Relaxed structures from a DFT study of atomic N adsorbed on Ir(111)

They can include metastable forms and reference structures, such as a clean host or a free molecule. Learned potentials proposed many of the starting structures, and made any amorphous part.

A slab (Ir96N), relaxed in rev-vdW-DF2 with the first 64 atoms held:
97
Lattice="10.9144 0 0 -5.4572 9.4522 0 0 0 25" pbc="T T F"
Ir 1.364 0.788 6
Ir 4.093 0.788 6
Ir 6.822 0.788 6
Ir 9.55 0.788 6
Ir 0 3.151 6
Ir 2.729 3.151 6
Ir 5.457 3.151 6
Ir 8.186 3.151 6
Ir -1.364 5.514 6
Ir 1.364 5.514 6
Ir 4.093 5.514 6
Ir 6.822 5.514 6
Ir -2.729 7.877 6
Ir 0 7.877 6
Ir 2.729 7.877 6
Ir 5.457 7.877 6
Ir 0 0 8.228
Ir 2.729 0 8.228
Ir 5.457 0 8.228
Ir 8.186 0 8.228
Ir -1.364 2.363 8.228
Ir 1.364 2.363 8.228
Ir 4.093 2.363 8.228
Ir 6.822 2.363 8.228
Ir -2.729 4.726 8.228
Ir 0 4.726 8.228
Ir 2.729 4.726 8.228
Ir 5.457 4.726 8.228
Ir -4.093 7.089 8.228
Ir -1.364 7.089 8.228
Ir 1.364 7.089 8.228
Ir 4.093 7.089 8.228
Ir 0 1.575 10.456
Ir 2.729 1.575 10.456
Ir 5.457 1.575 10.456
Ir 8.186 1.575 10.456
Ir -1.364 3.938 10.456
Ir 1.364 3.938 10.456
Ir 4.093 3.938 10.456
Ir 6.822 3.938 10.456
Ir -2.729 6.301 10.456
Ir 0 6.301 10.456
Ir 2.729 6.301 10.456
Ir 5.457 6.301 10.456
Ir -4.093 8.665 10.456
Ir -1.364 8.665 10.456
Ir 1.364 8.665 10.456
Ir 4.093 8.665 10.456
Ir 1.364 0.788 12.684
Ir 4.093 0.788 12.684
Ir 6.822 0.788 12.684
Ir 9.55 0.788 12.684
Ir 0 3.151 12.684
Ir 2.729 3.151 12.684
Ir 5.457 3.151 12.684
Ir 8.186 3.151 12.684
Ir -1.364 5.514 12.684
Ir 1.364 5.514 12.684
Ir 4.093 5.514 12.684
Ir 6.822 5.514 12.684
Ir -2.729 7.877 12.684
Ir 0 7.877 12.684
Ir 2.729 7.877 12.684
Ir 5.457 7.877 12.684
Ir 0.006 0 14.904
Ir 5.456 0.001 14.898
Ir 8.189 0 14.889
Ir -1.363 2.371 14.91
Ir 1.37 2.36 14.895
Ir 4.1 2.361 14.895
Ir 6.837 2.372 14.915
Ir -2.726 4.725 14.863
Ir -0.007 4.721 14.91
Ir 2.732 4.721 14.904
Ir 5.473 4.726 14.909
Ir -4.085 7.076 14.909
Ir -1.364 7.071 14.915
Ir 1.366 7.087 14.889
Ir 4.095 7.088 14.892
Ir -2.724 9.447 14.895
Ir 8.201 1.513 17.077
Ir 0.019 1.566 17.087
Ir 2.743 1.567 17.081
Ir 5.465 1.569 17.085
Ir 1.382 3.927 17.087
Ir 4.104 3.924 17.084
Ir 0.061 6.32 17.077
Ir 2.738 6.296 17.079
Ir 5.416 6.325 17.076
Ir -4.075 8.662 17.084
Ir -1.355 8.662 17.085
Ir 1.371 8.661 17.077
Ir 4.103 8.659 17.079
Ir -1.286 3.893 17.157
Ir 6.775 3.902 17.159
Ir -2.72 6.36 17.159
N -2.705 4.712 18.207

A slab (Ir96N), relaxed in rev-vdW-DF2 with the first 64 atoms held:
97
Lattice="10.9144 0 0 -5.4572 9.4522 0 0 0 25" pbc="T T F"
Ir 1.364 0.788 6
Ir 4.093 0.788 6
Ir 6.822 0.788 6
Ir 9.55 0.788 6
Ir 0 3.151 6
Ir 2.729 3.151 6
Ir 5.457 3.151 6
Ir 8.186 3.151 6
Ir -1.364 5.514 6
Ir 1.364 5.514 6
Ir 4.093 5.514 6
Ir 6.822 5.514 6
Ir -2.729 7.877 6
Ir 0 7.877 6
Ir 2.729 7.877 6
Ir 5.457 7.877 6
Ir 0 0 8.228
Ir 2.729 0 8.228
Ir 5.457 0 8.228
Ir 8.186 0 8.228
Ir -1.364 2.363 8.228
Ir 1.364 2.363 8.228
Ir 4.093 2.363 8.228
Ir 6.822 2.363 8.228
Ir -2.729 4.726 8.228
Ir 0 4.726 8.228
Ir 2.729 4.726 8.228
Ir 5.457 4.726 8.228
Ir -4.093 7.089 8.228
Ir -1.364 7.089 8.228
Ir 1.364 7.089 8.228
Ir 4.093 7.089 8.228
Ir 0 1.575 10.456
Ir 2.729 1.575 10.456
Ir 5.457 1.575 10.456
Ir 8.186 1.575 10.456
Ir -1.364 3.938 10.456
Ir 1.364 3.938 10.456
Ir 4.093 3.938 10.456
Ir 6.822 3.938 10.456
Ir -2.729 6.301 10.456
Ir 0 6.301 10.456
Ir 2.729 6.301 10.456
Ir 5.457 6.301 10.456
Ir -4.093 8.665 10.456
Ir -1.364 8.665 10.456
Ir 1.364 8.665 10.456
Ir 4.093 8.665 10.456
Ir 1.364 0.788 12.684
Ir 4.093 0.788 12.684
Ir 6.822 0.788 12.684
Ir 9.55 0.788 12.684
Ir 0 3.151 12.684
Ir 2.729 3.151 12.684
Ir 5.457 3.151 12.684
Ir 8.186 3.151 12.684
Ir -1.364 5.514 12.684
Ir 1.364 5.514 12.684
Ir 4.093 5.514 12.684
Ir 6.822 5.514 12.684
Ir -2.729 7.877 12.684
Ir 0 7.877 12.684
Ir 2.729 7.877 12.684
Ir 5.457 7.877 12.684
Ir -1.355 2.363 14.902
Ir 1.369 2.374 14.906
Ir 4.091 2.361 14.9
Ir 6.824 2.362 14.89
Ir -2.722 4.727 14.899
Ir 0.01 4.729 14.895
Ir 2.729 4.726 14.895
Ir 5.458 4.729 14.9
Ir -4.091 7.09 14.899
Ir -1.356 7.084 14.907
Ir 1.367 7.079 14.895
Ir 4.086 7.079 14.906
Ir -5.452 9.449 14.895
Ir -2.729 9.45 14.899
Ir 0.002 9.446 14.899
Ir 2.733 9.444 14.902
Ir 0.02 1.58 17.076
Ir 2.732 1.577 17.079
Ir 5.467 1.565 17.079
Ir 8.207 1.563 17.083
Ir -1.406 3.908 17.078
Ir 4.158 3.901 17.082
Ir 6.835 3.935 17.079
Ir -2.711 6.298 17.078
Ir 5.458 6.298 17.079
Ir 4.099 8.645 17.076
Ir -4.089 8.662 17.079
Ir -1.352 8.651 17.078
Ir 1.37 8.715 17.078
Ir 1.383 3.885 17.198
Ir -0.04 6.324 17.205
Ir 2.784 6.312 17.199
N 1.366 5.512 18.287
